Relaxed point defects in Cd2SrHgGeS6 (Cc)

Each is one defect in a periodic cell, named by the atoms that it adds and removes. Nearby atoms may have rearranged, and its site needn't be the most stable one. Unless it was free, the lattice is the bulk crystal's, which may come from another functional.

Hg in place of one S atom (Cd12Ge6Hg7S35Sr6, charge -1, atomic moments summing to 0.7 μB), relaxed in r2SCAN:
66
Lattice="-3.9619 0 11.9045 6.535 -10.9441 0.0114 6.535 10.9441 0.0114" pbc="T T T"
Cd 6.737 -2.786 0.013
S 6.738 -5.253 0.084
S 6.8 1.991 0.106
Cd 7.481 4.357 0.325
S 6.648 9.339 0.289
S 3.411 0.541 1.704
S 9.852 -3.253 1.85
S 9.901 4.116 1.862
S 6.902 -8.756 2.187
Cd 5.933 -6.309 2.164
Cd 5.905 0.87 2.197
S 3.444 -3.205 2.299
S 6.751 -1.61 2.313
S 9.906 0.421 2.27
Cd 5.8 8.077 2.297
S 6.848 5.668 2.449
S 3.724 4.116 2.566
Ge 2.541 2.317 2.743
Ge 8.924 -1.46 2.789
Ge 2.481 -5.058 2.897
Sr 2.643 -1.046 4.205
Sr 9.129 2.566 4.334
Sr 2.644 6.201 4.409
S 6.471 -5.754 4.566
S -0.023 -2.126 4.585
S 6.465 1.494 4.557
S 9.056 -1.778 5.012
S 2.5 1.818 4.967
S 2.592 -5.451 5.092
Hg 6.764 -0.707 5.833
S 4.78 -9.27 5.948
Cd 4.754 2.786 5.909
Hg 0.37 3.052 5.92
Hg 6.894 6.674 5.942
Cd 4.817 10.117 5.999
Cd 4.851 -4.509 6.087
S 4.627 -1.997 6.141
S 4.788 5.292 6.183
S 7.892 -4.052 7.711
S 7.928 3.244 7.666
S 1.31 -0.272 7.813
Cd 3.891 -8.23 8.144
S 1.495 -3.89 8.237
Cd 3.798 -0.754 8.224
S 7.834 -0.392 8.17
Cd 3.819 6.406 8.224
S 4.773 8.829 8.211
S 4.719 -5.737 8.315
S 4.758 1.691 8.256
S 1.372 3.291 8.292
Ge 0.399 -2.064 8.739
Ge 6.944 1.533 8.688
Ge 0.39 5.189 8.877
S -2.284 0.938 9.785
Sr 0.757 -6.078 10.128
Sr 7.305 -2.483 10.179
Sr 0.467 1.271 10.376
S 4.55 -1.575 10.496
S 4.582 5.892 10.573
S 7.08 1.918 10.909
S 0.53 -1.722 10.962
Hg 4.864 -7.254 11.376
Cd 2.896 -9.962 11.841
Hg -1.679 -2.79 11.831
Hg 4.966 0.578 11.763
Hg 0.612 5.405 11.774

Hg in place of one Ge atom (Cd12Ge5Hg7S36Sr6, charge -2), loosely relaxed in r2SCAN:
66
Lattice="-3.9619 0 11.9045 6.535 -10.9441 0.0114 6.535 10.9441 0.0114" pbc="T T T"
Cd 6.842 -2.799 0.023
Cd 6.769 4.534 0.012
S 6.723 1.998 0.127
S 6.665 9.276 0.088
S 6.74 -5.309 0.193
S 3.365 0.431 1.721
S 9.928 4.055 1.773
S 9.841 -3.27 1.888
S 3.398 -3.239 2.202
S 9.911 0.434 2.225
Cd 5.848 0.836 2.211
Cd 5.811 8.06 2.171
S 6.749 -9.014 2.327
Cd 5.909 -6.533 2.254
S 6.768 -1.618 2.31
S 6.813 5.641 2.343
S 3.256 4.099 2.384
Ge 2.456 -5.133 2.741
Ge 8.958 -1.453 2.764
Ge 2.401 2.149 2.771
Sr 2.663 -1.17 4.247
Sr 9.192 2.54 4.301
S -0.057 -2.148 4.507
S 6.48 1.532 4.548
Sr 2.517 6.255 4.542
S 6.419 -5.903 4.626
S 2.584 -5.454 4.958
S 9.094 -1.701 4.98
S 2.549 1.694 4.954
Hg 6.853 -0.665 5.84
Hg 6.883 6.591 5.787
Cd 4.726 2.731 5.981
Cd 4.849 10.09 5.999
S 4.716 -9.293 6.145
Cd 4.84 -4.58 6.135
S 4.746 -2.024 6.108
Hg 0.391 2.949 6.068
S 4.784 5.247 6.108
S 8.09 -3.86 7.439
S 1.404 -0.47 7.674
S 7.873 3.252 7.683
S 1.769 2.993 8.139
Cd 3.857 -7.98 8.177
S 1.396 -4.061 8.179
Cd 3.885 -0.84 8.19
S 7.982 -0.36 8.183
Cd 3.853 6.458 8.167
S 4.805 1.613 8.297
S 4.807 8.951 8.293
S 4.526 -5.556 8.392
Ge 0.448 -2.18 8.699
Ge 6.992 1.5 8.705
Hg 0.526 5.057 8.658
Sr 7.262 -2.655 9.99
Sr 0.679 1.166 10.122
Sr 0.74 -6.165 10.204
S 4.588 -1.548 10.508
S -2.014 2.198 10.505
S 4.555 5.777 10.498
S 0.609 -1.804 10.918
S 7.129 1.85 10.929
S 0.645 5.64 11.216
Hg -1.656 -2.944 11.731
Hg 4.903 0.679 11.744
Hg 5.036 -6.506 11.752
Cd 2.875 -10.083 11.899

Hg in place of one Ge atom (Cd12Ge5Hg7S36Sr6, charge -1, atomic moments summing to 0.7 μB), relaxed in r2SCAN:
66
Lattice="-3.9619 0 11.9045 6.535 -10.9441 0.0114 6.535 10.9441 0.0114" pbc="T T T"
Cd 6.829 -2.782 0.031
Cd 6.78 4.516 0.025
S 6.767 1.985 0.144
S 6.649 9.273 0.083
S 6.695 -5.295 0.198
S 3.385 0.449 1.726
S 9.905 4.037 1.767
S 9.861 -3.28 1.868
S 3.401 -3.259 2.192
S 9.946 0.416 2.226
Cd 5.879 0.838 2.22
Cd 5.821 8.098 2.193
S 6.762 -9.003 2.338
Cd 5.873 -6.532 2.255
S 6.787 -1.622 2.327
S 6.791 5.659 2.327
S 3.286 4.108 2.396
Ge 2.437 -5.143 2.727
Ge 8.98 -1.463 2.762
Ge 2.412 2.162 2.768
Sr 2.678 -1.168 4.216
Sr 9.249 2.519 4.319
S -0.043 -2.116 4.519
S 6.52 1.542 4.548
Sr 2.534 6.265 4.495
S 6.429 -5.894 4.618
S 2.557 -5.465 4.948
S 9.123 -1.693 4.988
S 2.581 1.711 4.965
Hg 6.864 -0.657 5.828
Hg 6.874 6.62 5.784
Cd 4.8 -4.541 6.041
Cd 4.797 2.752 5.982
Hg 0.458 2.926 5.964
Cd 4.87 10.128 6.011
S 4.746 -2 6.096
S 4.782 5.263 6.095
S 4.776 -9.245 6.223
S 8.035 -3.989 7.416
S 1.397 -0.422 7.721
S 7.893 3.235 7.698
S 1.829 3.059 8.149
Cd 3.856 6.472 8.148
Cd 3.849 -7.946 8.24
S 1.367 -4.046 8.185
Cd 3.884 -0.845 8.194
S 7.988 -0.407 8.188
S 4.83 1.603 8.284
S 4.79 8.962 8.292
S 4.488 -5.441 8.369
Hg 0.342 4.917 8.561
Ge 0.433 -2.158 8.715
Ge 7.012 1.466 8.711
Sr 7.244 -2.705 10.014
Sr 0.68 -6.165 10.215
Sr 0.68 1.175 10.209
S 4.588 -1.563 10.506
S -2.015 2.217 10.533
S 4.509 5.79 10.488
S 0.59 -1.799 10.933
S 7.141 1.843 10.926
S 0.608 5.474 11.103
Hg -1.674 -2.945 11.738
Hg 4.935 0.653 11.744
Hg 4.955 -6.497 11.848
Cd 2.867 -10.089 11.907

Cd in place of one S atom (Cd13Ge6Hg6S35Sr6, charge +2), relaxed in r2SCAN:
66
Lattice="-3.9619 0 11.9045 6.535 -10.9441 0.0114 6.535 10.9441 0.0114" pbc="T T T"
Hg 8.784 0.798 0.016
Cd 7.013 -10.026 0.087
Cd 6.731 -2.79 0.056
S 6.663 2.084 0.199
S 6.883 9.363 0.203
S 6.846 -5.288 0.256
S 9.947 -3.191 1.682
S 9.988 4.06 1.792
S 3.279 0.228 1.873
S 3.628 3.818 2.065
Cd 5.751 0.757 2.162
S 6.748 5.708 2.238
Cd 5.928 8.212 2.217
S 6.811 -8.828 2.349
S 3.437 -3.27 2.34
Cd 5.916 -6.353 2.355
S 6.702 -1.705 2.397
S 9.881 0.297 2.399
Ge 2.396 -5.144 2.683
Ge 2.468 2.088 2.743
Ge 8.875 -1.588 2.807
Sr 2.841 5.921 3.878
Sr 9.201 2.489 4.251
S -0.035 -2.055 4.537
Sr 2.752 -1.174 4.478
S 6.442 1.566 4.489
S 6.595 -5.625 4.727
S 2.314 -5.58 4.912
S 2.582 1.851 4.984
S 9.043 -2.116 5.06
Hg 6.7 6.645 5.628
Cd 4.44 -4.78 5.94
Hg 7.014 -0.35 5.861
Hg 0.384 2.913 5.908
Cd 4.788 10.064 5.99
S 4.749 -9.295 6.115
Cd 4.807 2.764 6.069
S 4.601 5.279 6.078
S 5.022 -2.226 6.202
Cd 7.282 -3.585 6.639
S 1.536 -0.58 7.577
S 7.907 3.148 7.855
S 1.496 3.572 8.129
Cd 3.89 -8.162 8.232
S 1.026 -4.237 8.219
Cd 4.013 -0.965 8.199
S 7.873 -0.546 8.239
S 4.687 -5.663 8.289
S 4.779 1.553 8.318
Cd 4.686 6.418 8.278
S 4.778 9.028 8.317
Ge 6.942 -5.475 8.513
Ge 0.443 -2.17 8.69
Ge 6.958 1.395 8.799
Sr 0.909 1.232 9.951
Sr 0.711 -6.342 10.506
S -1.832 2.109 10.496
S 4.387 -1.404 10.617
Sr 7.085 -2.298 10.68
S 4.592 5.798 10.653
S 0.563 5.714 10.766
S 0.619 -1.705 10.879
S 7.151 1.609 11.021
Hg 5.01 -6.585 11.68
Hg -1.49 -2.904 11.82
Cd 2.685 4.609 11.826

Cd in place of one S atom (Cd13Ge6Hg6S35Sr6, charge +4), loosely relaxed in r2SCAN:
66
Lattice="-3.9619 0 11.9045 6.535 -10.9441 0.0114 6.535 10.9441 0.0114" pbc="T T T"
Hg 8.894 0.771 0.015
Cd 0.555 0.948 0.057
Cd 6.818 4.577 0.101
Hg 8.83 -6.543 0.172
S 6.747 -5.246 0.332
S 6.777 2.08 0.263
S 6.898 9.408 0.29
S 10.01 -3.202 1.667
S 9.963 4.11 1.793
S 3.329 0.276 1.957
S 6.887 -1.48 2.137
S 3.707 3.84 2.192
S 10.083 0.362 2.325
Cd 5.73 1.004 2.278
Cd 5.964 8.195 2.278
S 6.837 -8.905 2.408
Cd 5.866 -6.526 2.406
S 3.346 -3.144 2.424
S 6.822 5.715 2.386
Ge 2.469 -5.125 2.82
Ge 9.073 -1.509 2.76
Ge 2.482 2.118 2.817
Cd 5.67 -3.161 3.517
Sr 2.881 6.031 4.043
Sr 9.162 2.481 4.22
S 6.526 -5.299 4.499
S -0.12 -2.084 4.622
Sr 2.56 -1.051 4.557
S 6.477 1.467 4.621
S 9.004 -2.022 4.947
S 2.511 -5.58 5.032
S 2.65 1.987 5.083
Hg 6.922 6.661 5.71
Hg 6.972 -0.619 5.903
Hg 0.366 2.087 5.859
S 4.848 -2.158 6.02
Cd 4.603 9.94 6.038
S 4.768 5.301 6.095
S 4.61 -9.377 6.216
Cd 4.676 -4.725 6.155
Cd 5.111 2.85 6.212
S 1.499 -0.53 7.628
S 7.893 3.173 7.849
Cd 4.024 -0.866 8.093
S 1.46 3.441 8.139
S 1.142 -4.202 8.266
S 7.942 -0.514 8.254
Cd 4.684 6.409 8.272
Cd 3.773 -8.256 8.36
S 4.812 1.605 8.395
S 4.775 9 8.397
S 4.607 -5.63 8.495
Ge 0.451 -2.176 8.718
Ge 7 1.392 8.832
Ge 0.066 4.706 9.074
Sr 0.967 1.097 10.144
Sr 0.699 -6.314 10.496
S 4.511 -1.378 10.494
Sr 7.199 -2.297 10.613
S -1.725 2.234 10.571
S 4.591 5.801 10.65
S 0.636 -1.787 10.931
S 7.254 1.659 11.039
S 0.624 5.632 10.951
Hg -1.595 -2.864 11.656
Cd 2.923 -2.807 11.749

Cd in place of one S atom (Cd13Ge6Hg6S35Sr6, charge -2), loosely relaxed in r2SCAN:
66
Lattice="-3.9619 0 11.9045 6.535 -10.9441 0.0114 6.535 10.9441 0.0114" pbc="T T T"
S 5.855 -4.97 0.069
S 6.706 9.305 0.114
S 7.028 1.804 0.191
S 9.823 3.972 1.805
S 9.927 -3.328 1.892
S 3.39 0.416 1.862
Cd 5.827 -6.478 2.062
Cd 5.904 0.809 2.203
Cd 5.897 8.086 2.194
S 6.823 -8.896 2.26
S 3.307 -3.243 2.272
S 10.153 0.323 2.336
S 6.752 5.629 2.293
S 6.847 -1.64 2.37
S 3.426 4.064 2.545
Ge 2.38 -5.178 2.724
Ge 9.052 -1.504 2.776
Ge 2.443 2.175 2.854
Sr 2.64 -1.138 4.338
Sr 9.236 2.486 4.335
S 6.483 -5.795 4.389
S -0.036 -2.18 4.54
Sr 2.633 6.205 4.523
S 6.509 1.522 4.564
S 2.572 -5.497 4.956
S 9.14 -1.764 4.999
S 2.499 1.737 5.06
Hg 6.901 -0.684 5.791
Cd 4.89 -4.551 5.9
Hg 0.355 3.154 5.914
Hg 6.943 6.599 5.86
Cd 4.885 10.139 5.928
Cd 4.752 2.716 5.972
S 4.814 -9.262 6.145
S 4.781 -2.023 6.087
S 4.848 5.23 6.215
S 7.972 -3.939 7.364
S 1.516 -0.483 7.624
S 8.05 3.16 7.72
S 4.852 -5.667 8.132
S 1.571 3.459 8.094
Cd 3.797 6.576 8.112
Cd 4.004 -0.896 8.226
S 7.938 -0.493 8.203
S 4.817 8.996 8.225
Cd 4.025 -8.087 8.311
S 1.36 -4.057 8.284
S 4.884 1.617 8.323
Ge 0.446 -2.117 8.701
Ge 7.092 1.435 8.726
Ge 0.569 5.356 8.87
Sr 1.078 1.293 10.008
Sr 7.341 -2.742 10.095
Sr 6.795 4.675 10.061
S 4.633 -1.675 10.528
S -1.678 2.036 10.507
S 4.196 5.878 10.512
S 0.474 -1.562 10.881
S 7.292 1.808 10.929
Hg 4.486 -5.161 11.237
Hg -1.593 -2.983 11.784
Hg 5.182 0.54 11.832
Cd -0.158 3.95 11.779
Cd 2.503 4.381 11.843
Cd 2.651 -2.574 11.91
Cd -3.408 0.865 11.884

Cd in place of one S atom (Cd13Ge6Hg6S35Sr6, charge +3, atomic moments summing to 0.6 μB), relaxed in r2SCAN:
66
Lattice="-3.9619 0 11.9045 6.535 -10.9441 0.0114 6.535 10.9441 0.0114" pbc="T T T"
Cd 6.768 4.593 0.041
Cd 6.93 -10.004 0.157
S 6.866 -5.31 0.286
S 6.733 2.097 0.264
S 6.867 9.381 0.327
S 9.977 -3.201 1.672
S 10.012 4.117 1.805
S 3.336 0.315 1.94
S 6.876 -1.443 2.106
S 3.617 3.887 2.202
S 10.035 0.366 2.277
Cd 5.729 1.061 2.323
Cd 5.934 8.126 2.291
Cd 5.949 -6.488 2.369
S 3.287 -3.127 2.417
S 6.827 5.668 2.372
S 6.802 -8.908 2.484
Ge 2.468 -5.141 2.808
Ge 9.054 -1.5 2.761
Ge 2.458 2.142 2.827
Cd 5.626 -3.109 3.501
Sr 2.84 6.053 4.061
Sr 9.263 2.471 4.24
S 6.507 -5.243 4.487
Sr 2.475 -1.014 4.536
S -0.153 -2.152 4.639
S 6.554 1.509 4.634
S 2.522 -5.58 5.022
S 9.004 -1.991 4.952
S 2.66 1.954 5.077
Hg 6.894 6.571 5.705
Hg 6.947 -0.607 5.913
S 4.799 -2.1 5.997
Cd 4.991 2.794 6.145
S 4.725 5.274 6.105
Cd 4.621 9.94 6.059
S 4.689 -9.399 6.211
Cd 4.657 -4.677 6.192
Hg 0.467 2.212 6.255
S 1.471 -0.502 7.682
S 7.925 3.159 7.855
Cd 3.999 -0.821 8.105
Cd 3.849 -8.212 8.312
S 1.133 -4.206 8.275
S 7.916 -0.544 8.266
S 1.579 3.308 8.298
Cd 4.713 6.367 8.295
S 4.765 -5.735 8.418
S 4.82 1.62 8.385
S 4.761 8.97 8.411
Ge 0.437 -2.18 8.727
Ge 0.456 5.152 8.708
Ge 7.006 1.384 8.811
Sr 0.825 1.105 10.249
Sr 0.767 -6.333 10.496
S 4.494 -1.417 10.482
Sr 7.178 -2.357 10.631
S -1.883 2.113 10.587
S 4.643 5.776 10.677
S 0.638 -1.828 10.943
S 0.635 5.609 10.918
S 7.174 1.657 11.031
Hg -1.614 -2.859 11.651
Hg 5.032 -6.626 11.819
Cd 2.933 -2.864 11.768
Hg 4.843 0.757 11.849

Cd in place of one S atom (Cd13Ge6Hg6S35Sr6, charge +1, atomic moments summing to 0.6 μB), loosely relaxed in r2SCAN:
66
Lattice="-3.9619 0 11.9045 6.535 -10.9441 0.0114 6.535 10.9441 0.0114" pbc="T T T"
Cd 6.774 -2.805 0.034
Cd 6.918 -10.059 0.097
S 6.63 2.068 0.146
S 6.871 9.329 0.154
S 6.775 -5.305 0.281
S 9.99 -3.112 1.628
S 9.966 4.053 1.81
S 3.283 0.234 1.89
Cd 5.759 0.787 2.162
S 3.551 3.824 2.167
Cd 5.969 8.19 2.202
S 3.454 -3.266 2.295
S 6.767 -1.648 2.335
S 9.914 0.442 2.284
S 6.777 5.681 2.286
S 6.767 -8.917 2.381
Cd 5.894 -6.428 2.391
Ge 2.427 -5.137 2.723
Ge 8.954 -1.458 2.728
Ge 2.421 2.053 2.807
Sr 2.767 6.072 3.875
Sr 9.19 2.52 4.31
S 0.012 -2.082 4.52
Sr 2.798 -1.225 4.484
S 6.453 1.548 4.496
S 6.621 -5.704 4.709
S 2.442 -5.504 4.957
S 9.122 -1.959 4.965
S 2.546 1.757 5.037
Hg 6.733 6.621 5.673
Hg 6.955 -0.514 5.76
Hg 0.405 2.96 5.926
Cd 4.834 10.086 5.936
Cd 4.647 -4.702 5.991
Cd 4.782 2.766 6.02
S 4.6 5.288 6.017
S 4.773 -9.282 6.119
S 5.009 -2.187 6.215
Cd 7.921 -3.537 7.171
S 1.524 -0.566 7.582
S 7.895 3.148 7.773
Cd 3.859 -8.169 8.217
S 1.052 -4.226 8.189
Cd 4.003 -0.942 8.167
S 7.905 -0.55 8.206
S 1.441 3.508 8.222
Cd 4.28 6.556 8.167
S 4.592 -5.663 8.347
S 4.777 1.57 8.281
S 4.797 9.099 8.303
Ge 6.834 -5.571 8.663
Ge 0.446 -2.187 8.671
Ge 6.959 1.387 8.737
Sr 0.803 1.164 9.987
Sr 0.68 -6.284 10.398
S -1.921 2.087 10.504
S 4.528 5.799 10.53
Sr 7.096 -2.38 10.617
S 4.422 -1.426 10.574
S 0.627 -1.77 10.877
S 0.494 5.615 10.915
S 7.131 1.682 10.959
Hg 4.91 -6.671 11.78
Hg -1.498 -2.973 11.794
Hg 4.812 0.807 11.824
Cd 2.723 4.597 11.857

Cd in place of one S atom (Cd13Ge6Hg6S35Sr6, charge -1, atomic moments summing to 0.6 μB), relaxed in r2SCAN:
66
Lattice="-3.9619 0 11.9045 6.535 -10.9441 0.0114 6.535 10.9441 0.0114" pbc="T T T"
Cd 6.63 4.515 0.029
S 6.258 -5.113 0.098
Cd 6.466 -2.622 0.089
S 6.853 1.966 0.231
S 6.794 9.373 0.168
S 9.99 -3.168 1.774
S 3.386 0.361 1.783
S 9.866 4.017 1.847
S 6.838 -8.868 2.219
Cd 5.857 -6.419 2.164
Cd 5.866 0.818 2.244
S 3.536 4.01 2.167
Cd 5.961 8.183 2.234
S 3.354 -3.218 2.263
S 6.799 -1.635 2.413
S 9.998 0.405 2.416
S 6.765 5.689 2.352
Ge 2.48 2.171 2.684
Ge 2.421 -5.13 2.76
Ge 8.995 -1.482 2.821
Sr 2.817 6.083 4.163
Sr 2.653 -1.09 4.335
Sr 9.158 2.57 4.395
S 6.615 -5.75 4.468
S -0.01 -2.181 4.58
S 6.479 1.493 4.602
S 2.569 1.859 4.903
S 2.589 -5.434 4.987
S 9.091 -1.957 5.02
Hg 6.917 -0.706 5.819
Hg 0.287 3.01 5.779
Cd 4.938 -4.539 5.918
Hg 6.903 6.576 5.892
Cd 4.805 10.031 5.931
Cd 4.771 2.752 6.025
S 4.765 -9.36 6.085
S 4.784 -2.035 6.087
S 4.752 5.276 6.196
S 1.446 -0.54 7.554
S 8.006 3.114 7.72
S 1.65 3.272 7.917
S 4.816 -5.856 8.044
S 7.802 -4.094 8.097
Cd 3.934 -0.906 8.179
S 7.917 -0.53 8.226
Cd 3.756 6.469 8.222
S 4.767 8.902 8.225
Cd 3.968 -8.249 8.254
S 1.378 -4.095 8.285
S 4.831 1.6 8.326
Ge 0.41 -2.179 8.665
Ge 7.031 1.393 8.72
Ge 0.431 4.899 8.909
Sr 1.11 1.184 9.935
Sr 0.503 -6.292 10.161
Sr 7.131 -2.434 10.431
S -1.613 2.118 10.489
S 4.373 -1.45 10.586
S 4.421 5.782 10.568
S 0.429 -1.608 10.844
S 7.268 1.735 10.932
Hg 4.79 -4.589 10.984
Cd -0.146 4.139 11.486
Hg -1.619 -2.998 11.772
Cd -3.371 0.934 11.843
Hg 5.048 0.713 11.907

Cd in place of one Ge atom (Cd13Ge5Hg6S36Sr6, charge -2), relaxed in r2SCAN:
66
Lattice="-3.9619 0 11.9045 6.535 -10.9441 0.0114 6.535 10.9441 0.0114" pbc="T T T"
Cd 6.841 -2.8 0.02
S 6.723 2.001 0.131
S 6.681 9.283 0.105
S 6.747 -5.309 0.192
S 3.365 0.434 1.728
S 9.93 4.054 1.772
S 9.844 -3.273 1.887
S 3.396 -3.237 2.206
S 9.911 0.432 2.224
Cd 5.848 0.837 2.213
Cd 5.812 8.059 2.179
S 6.751 -9.01 2.327
Cd 5.91 -6.53 2.252
S 6.769 -1.619 2.307
S 6.812 5.639 2.336
S 3.26 4.104 2.379
Ge 2.455 -5.134 2.737
Ge 8.959 -1.456 2.762
Ge 2.402 2.156 2.773
Sr 2.656 -1.162 4.249
Sr 9.194 2.538 4.3
S -0.057 -2.152 4.512
S 6.48 1.531 4.549
Sr 2.512 6.255 4.549
S 6.415 -5.899 4.624
S 2.579 -5.457 4.953
S 9.09 -1.705 4.979
S 2.544 1.705 4.957
Hg 6.848 -0.67 5.835
Hg 6.882 6.586 5.79
Cd 4.726 2.731 5.982
Cd 4.846 10.087 5.999
S 4.726 -9.297 6.13
Cd 4.832 -4.577 6.131
S 4.74 -2.023 6.104
Hg 0.396 2.97 6.091
S 4.781 5.247 6.111
S 8.071 -3.882 7.468
S 1.401 -0.471 7.67
S 7.874 3.246 7.679
Cd 3.858 -8.005 8.168
S 1.401 -4.057 8.177
Cd 3.881 -0.841 8.187
S 7.984 -0.36 8.175
S 1.748 3.017 8.166
Cd 3.842 6.45 8.173
S 4.801 1.611 8.297
S 4.804 8.943 8.291
S 4.532 -5.585 8.372
Ge 0.445 -2.18 8.697
Ge 6.989 1.496 8.7
Cd 0.5 5.08 8.671
Sr 7.277 -2.616 10.015
Sr 0.686 1.156 10.121
Sr 0.754 -6.168 10.198
S 4.586 -1.545 10.506
S -2.005 2.197 10.502
S 4.569 5.771 10.498
S 0.609 -1.808 10.916
S 7.133 1.844 10.924
S 0.65 5.639 11.176
Hg 5.043 -6.502 11.749
Hg -1.651 -2.954 11.732
Hg 4.901 0.683 11.744
Cd 2.886 -10.075 11.9
Cd 2.807 4.538 11.908

Cd in place of one Ge atom (Cd13Ge5Hg6S36Sr6, charge -1, atomic moments summing to 0.7 μB), relaxed in r2SCAN:
66
Lattice="-3.9619 0 11.9045 6.535 -10.9441 0.0114 6.535 10.9441 0.0114" pbc="T T T"
Cd 6.838 -2.786 0.025
Cd 6.801 4.53 0.022
S 6.76 1.999 0.146
S 6.672 9.282 0.103
S 6.724 -5.297 0.198
S 3.378 0.451 1.731
S 9.917 4.048 1.771
S 9.862 -3.273 1.864
S 3.408 -3.251 2.204
S 9.942 0.422 2.22
Cd 5.871 0.839 2.217
Cd 5.824 8.088 2.195
S 6.759 -8.997 2.341
Cd 5.886 -6.525 2.251
S 6.782 -1.621 2.316
S 6.796 5.654 2.329
S 3.285 4.111 2.381
Ge 2.442 -5.136 2.73
Ge 8.974 -1.457 2.756
Ge 2.408 2.17 2.771
Sr 2.674 -1.162 4.228
Sr 9.225 2.518 4.308
S -0.041 -2.132 4.522
S 6.502 1.535 4.547
Sr 2.541 6.264 4.495
S 6.425 -5.876 4.621
S 2.558 -5.473 4.948
S 9.111 -1.697 4.98
S 2.565 1.723 4.968
Hg 6.848 -0.664 5.819
Hg 6.878 6.601 5.786
Cd 4.779 2.745 5.982
Hg 0.419 2.963 5.963
Cd 4.863 10.104 5.998
Cd 4.782 -4.557 6.079
S 4.74 -2.013 6.106
S 4.779 5.259 6.105
S 4.766 -9.272 6.183
S 8.054 -3.986 7.449
S 1.392 -0.405 7.716
S 7.889 3.232 7.679
S 1.718 3.003 8.143
Cd 3.849 -8.007 8.211
S 1.386 -4.021 8.173
Cd 3.876 -0.845 8.194
S 7.977 -0.398 8.178
Cd 3.874 6.475 8.163
S 4.814 1.605 8.287
S 4.791 8.968 8.296
S 4.481 -5.539 8.351
Cd 0.384 5.011 8.613
Ge 0.433 -2.146 8.711
Ge 6.999 1.475 8.701
Sr 7.266 -2.654 10.042
Sr 0.737 -6.164 10.191
Sr 0.663 1.139 10.247
S 4.59 -1.554 10.506
S -2.018 2.211 10.53
S 4.555 5.777 10.49
S 0.592 -1.817 10.934
S 7.14 1.842 10.918
S 0.64 5.512 11.099
Hg -1.666 -2.961 11.748
Hg 4.926 0.668 11.743
Hg 4.99 -6.495 11.809
Cd 2.868 -10.08 11.915

Ge in place of one S atom (Cd12Ge7Hg6S35Sr6, charge -2), loosely relaxed in r2SCAN:
66
Lattice="-3.9619 0 11.9045 6.535 -10.9441 0.0114 6.535 10.9441 0.0114" pbc="T T T"
Cd 6.802 -2.841 0.034
Cd 6.816 -10.106 0.058
S 6.711 -5.333 0.118
S 6.826 1.923 0.175
S 6.709 9.269 0.168
S 3.349 0.434 1.762
S 9.925 4.03 1.788
S 9.837 -3.306 1.894
Cd 5.912 -6.523 2.16
S 3.422 -3.269 2.239
Cd 5.845 0.782 2.195
Cd 5.817 7.97 2.175
S 6.764 -1.669 2.338
S 9.946 0.358 2.284
S 6.76 -8.995 2.361
S 6.834 5.584 2.394
S 3.335 4.064 2.481
Ge 2.461 -5.158 2.766
Ge 8.953 -1.514 2.811
Ge 2.414 2.166 2.828
Sr 2.634 -1.18 4.232
Sr 9.17 2.528 4.27
S 6.465 -5.817 4.501
S -0.068 -2.181 4.516
S 6.462 1.533 4.521
Sr 2.61 6.181 4.477
S 2.612 -5.474 4.998
S 9.058 -1.789 5.036
S 2.493 1.67 5.031
Hg 6.806 -0.662 5.775
Hg 6.922 6.6 5.841
Cd 4.708 2.747 5.914
Hg 0.321 3.028 5.89
Cd 4.88 -4.527 5.984
Cd 4.832 10.072 5.969
S 4.72 -9.31 6.068
S 4.713 -1.999 6.132
S 4.809 5.255 6.176
S 7.995 -4.082 7.544
S 7.911 3.317 7.692
S 1.362 -0.36 7.753
S 8.062 -0.251 8.051
S 1.432 3.275 8.14
Cd 3.885 -8.09 8.151
S 4.831 -5.668 8.208
S 1.434 -3.981 8.226
Cd 3.834 -0.813 8.221
S 4.807 1.635 8.247
Cd 3.879 6.45 8.235
S 4.791 8.942 8.28
Ge 0.435 -2.113 8.747
Ge 6.997 1.547 8.66
Ge 0.514 5.204 8.834
Sr 7.347 -2.355 9.965
Sr 0.713 -6.175 10.21
Sr 0.661 1.294 10.257
S -2.111 2.058 10.449
S 4.57 -1.611 10.488
S 4.588 5.777 10.542
S 7.115 1.8 10.896
S 0.586 -1.728 10.956
Ge 0.627 5.799 11.168
Hg 5.139 -6.53 11.539
Hg -1.624 -2.976 11.763
Hg 4.948 0.567 11.781
Cd 2.683 4.47 11.872

Ge in place of one S atom (Cd12Ge7Hg6S35Sr6, charge -1, atomic moments summing to 0.5 μB), loosely relaxed in r2SCAN:
66
Lattice="-3.9619 0 11.9045 6.535 -10.9441 0.0114 6.535 10.9441 0.0114" pbc="T T T"
Cd 6.751 -2.749 0.03
S 6.812 1.933 0.14
Cd 6.935 4.469 0.118
S 6.712 9.276 0.147
S 6.51 -5.253 0.188
S 3.374 0.454 1.731
S 9.883 -3.287 1.84
S 9.863 4.015 1.816
Cd 5.844 -6.592 2.225
Cd 5.865 0.807 2.195
Cd 5.844 8.056 2.209
S 6.773 -9.012 2.332
S 3.436 -3.271 2.269
S 6.782 -1.65 2.342
S 9.944 0.379 2.263
S 3.333 4.096 2.402
S 6.816 5.636 2.421
Ge 2.456 -5.147 2.803
Ge 8.975 -1.503 2.776
Ge 2.427 2.192 2.772
Sr 2.651 -1.124 4.218
Sr 9.162 2.503 4.322
Sr 2.638 6.17 4.424
S 6.484 -5.821 4.517
S -0.034 -2.166 4.54
S 6.463 1.51 4.534
S 2.597 -5.493 5.019
S 9.088 -1.801 5
S 2.524 1.737 4.99
Hg 6.839 -0.687 5.781
Hg 0.333 2.974 5.837
Cd 4.862 -4.511 5.945
Cd 4.749 2.752 5.943
Hg 6.919 6.609 5.85
Cd 4.84 10.056 5.979
S 4.743 -9.329 6.091
S 4.715 -1.997 6.106
S 4.806 5.264 6.179
S 7.983 -4.077 7.569
S 7.935 3.209 7.639
S 1.369 -0.365 7.748
S 7.987 -0.385 8.13
S 1.429 3.257 8.135
Cd 3.903 -8.134 8.179
S 4.806 -5.662 8.181
S 1.445 -3.983 8.226
Cd 3.846 -0.834 8.204
Cd 3.887 6.455 8.23
S 4.803 1.618 8.259
S 4.79 8.935 8.288
Ge 0.439 -2.117 8.737
Ge 6.994 1.478 8.666
Ge 0.472 5.172 8.712
Sr 0.705 -6.221 10.107
Sr 7.308 -2.51 10.059
Sr 0.614 1.262 10.254
S 4.569 -1.619 10.492
S -2.081 2.247 10.521
S 4.607 5.804 10.549
S 0.56 -1.714 10.949
S 7.123 1.796 10.892
Ge 0.687 5.362 11.115
Hg 4.861 -6.076 11.634
Hg -1.607 -2.94 11.813
Hg 4.952 0.575 11.76
Cd 2.897 -10.083 11.892
